Relaxed structures: ZrCu3S4

Biaxial strain was applied to ZrCu3S4 in the (001) plane. Positive strain is tensile. Indices refer to the conventional cell of the ordered crystal (P-43m). The atoms and the rest of the lattice relaxed, so that the only stress is the imposed one.

ZrCu3S4 (P-43m), relaxed in PBEsol (Quantum ESPRESSO):
{"group": "P-43m", "cell": {"a": 5.456}, "sites": [["Cu", "3c", 0, 0.5, 0.5], ["S", "4e", 0.2469, 0.2469, 0.2469], ["Zr", "1b", 0.5, 0.5, 0.5]]}

ZrCu3S4 (P-43m), -0.5% biaxial strain in the (001) plane, relaxed in r2SCAN (VASP):
{"group": "P-42m", "cell": {"a": 5.518, "c": 5.555}, "sites": [["Cu", "1d", 0.5, 0.5, 0], ["Cu", "2f", 0, 0.5, 0.5], ["S", "4n", 0.2498, 0.2498, 0.2499], ["Zr", "1b", 0.5, 0.5, 0.5]]}

ZrCu3S4 (P-43m), -0.5% biaxial strain in the (001) plane, relaxed in PBEsol (Quantum ESPRESSO):
{"group": "P-42m", "cell": {"a": 5.428, "c": 5.465}, "sites": [["Cu", "1d", 0.5, 0.5, 0], ["Cu", "2f", 0, 0.5, 0.5], ["S", "4n", 0.2461, 0.2461, 0.2462], ["Zr", "1b", 0.5, 0.5, 0.5]]}

ZrCu3S4 (P-43m), -1% biaxial strain in the (001) plane, relaxed in r2SCAN (VASP):
{"group": "P-42m", "cell": {"a": 5.49, "c": 5.565}, "sites": [["Cu", "1d", 0.5, 0.5, 0], ["Cu", "2f", 0, 0.5, 0.5], ["S", "4n", 0.249, 0.249, 0.2493], ["Zr", "1b", 0.5, 0.5, 0.5]]}

ZrCu3S4 (P-43m), -1% biaxial strain in the (001) plane, relaxed in PBEsol (Quantum ESPRESSO):
{"group": "P-42m", "cell": {"a": 5.401, "c": 5.473}, "sites": [["Cu", "1d", 0.5, 0.5, 0], ["Cu", "2f", 0, 0.5, 0.5], ["S", "4n", 0.2452, 0.2452, 0.2454], ["Zr", "1b", 0.5, 0.5, 0.5]]}

ZrCu3S4 (P-43m), -1.5% biaxial strain in the (001) plane, relaxed in r2SCAN (VASP):
{"group": "P-42m", "cell": {"a": 5.463, "c": 5.572}, "sites": [["Cu", "1d", 0.5, 0.5, 0], ["Cu", "2f", 0, 0.5, 0.5], ["S", "4n", 0.2482, 0.2482, 0.2486], ["Zr", "1b", 0.5, 0.5, 0.5]]}

ZrCu3S4 (P-43m), -1.5% biaxial strain in the (001) plane, relaxed in PBEsol (Quantum ESPRESSO):
{"group": "P-42m", "cell": {"a": 5.374, "c": 5.483}, "sites": [["Cu", "1d", 0.5, 0.5, 0], ["Cu", "2f", 0, 0.5, 0.5], ["S", "4n", 0.2444, 0.2444, 0.2447], ["Zr", "1b", 0.5, 0.5, 0.5]]}

ZrCu3S4 (P-43m), -1.5% biaxial strain in the (001) plane, other dimensions held, relaxed in r2SCAN (VASP):
{"group": "P-42m", "cell": {"a": 5.463, "c": 5.546}, "sites": [["Cu", "1d", 0.5, 0.5, 0], ["Cu", "2f", 0, 0.5, 0.5], ["S", "4n", 0.2478, 0.2478, 0.2481], ["Zr", "1b", 0.5, 0.5, 0.5]]}

ZrCu3S4 (P-43m), -1.5% biaxial strain in the (001) plane, other dimensions held, relaxed in PBEsol (Quantum ESPRESSO):
{"group": "P-42m", "cell": {"a": 5.374, "c": 5.455}, "sites": [["Cu", "1d", 0.5, 0.5, 0], ["Cu", "2f", 0, 0.5, 0.5], ["S", "4n", 0.244, 0.244, 0.2442], ["Zr", "1b", 0.5, 0.5, 0.5]]}
